Relaxed structures: Fm-3m Co2FeGa(110) on Fm-3m Co2FeAl(110)

1 cell of Co2FeGa(110) on 1 of Co2FeAl(110), with [1-10] along [1-10]; the film is strained by −0.2% and −0.2% in the plane and +0.2% along its normal. The learned potential PET-MAD placed the film on the substrate, for up to three pairs of terminations. DFT then relaxed up to 6 Å on each side of the interface, with the rest of the substrate held and the rest of the film rigid, and the same atoms of each slab alone.

The interface (6 Al, 24 Co, 12 Fe and 6 Ga atoms), relaxed in r2SCAN+rVV10:
48
Lattice="3.9907 0 0 0 5.6437 0 0 0 35.84" pbc="T T F"
Al 1.995 0 6.923
Co 0 1.411 6.923
Fe 1.995 2.822 6.923
Co 0 4.233 6.923
Fe 0 0 8.918
Co 1.995 1.411 8.918
Al 0 2.822 8.918
Co 1.995 4.233 8.918
Al 1.995 0 10.914
Co 0 1.411 10.914
Fe 1.995 2.822 10.914
Co 0 4.233 10.914
Fe 0.001 0 12.911
Co 1.996 1.412 12.909
Al 0.001 2.822 12.911
Co 1.996 4.232 12.909
Al 1.997 0 14.905
Co 0.002 1.41 14.907
Fe 1.999 2.822 14.908
Co 0.002 4.234 14.907
Fe 0.011 0 16.901
Co 2.009 1.413 16.902
Al 0.013 2.822 16.901
Co 2.009 4.231 16.902
Ga 2.023 0 18.904
Co 0.027 1.411 18.9
Fe 2.025 2.822 18.901
Co 0.027 4.232 18.9
Fe 0.041 0 20.906
Co 2.038 1.413 20.905
Ga 0.043 2.822 20.903
Co 2.038 4.231 20.905
Ga 2.037 0 22.906
Co 0.042 1.411 22.906
Fe 2.037 2.822 22.907
Co 0.042 4.233 22.906
Fe 0.041 0 24.909
Co 2.036 1.411 24.909
Ga 0.041 2.822 24.909
Co 2.036 4.233 24.909
Ga 2.036 0 26.911
Co 0.041 1.411 26.911
Fe 2.036 2.822 26.911
Co 0.041 4.233 26.911
Fe 0.041 0 28.913
Co 2.036 1.411 28.913
Ga 0.041 2.822 28.913
Co 2.036 4.233 28.913

The strained slab of Fm-3m Co2FeGa(110) alone (12 Co, 6 Fe and 6 Ga atoms), relaxed in r2SCAN+rVV10:
24
Lattice="3.9907 0 0 0 5.6437 0 0 0 23.04" pbc="T T F"
Ga 2.048 0 6.409
Co 0.053 1.4 6.536
Co 0.053 4.244 6.536
Fe 2.048 2.822 6.584
Fe 0.053 0 8.512
Co 2.048 1.406 8.498
Ga 0.053 2.822 8.535
Co 2.048 4.239 8.498
Ga 2.048 0 10.517
Co 0.053 1.406 10.519
Fe 2.048 2.822 10.518
Co 0.053 4.238 10.519
Fe 0.053 0 12.521
Co 2.048 1.411 12.521
Ga 0.053 2.822 12.521
Co 2.048 4.233 12.521
Ga 2.048 0 14.523
Co 0.053 1.411 14.523
Fe 2.048 2.822 14.523
Co 0.053 4.233 14.523
Fe 0.053 0 16.526
Co 2.048 1.411 16.526
Ga 0.053 2.822 16.526
Co 2.048 4.233 16.526
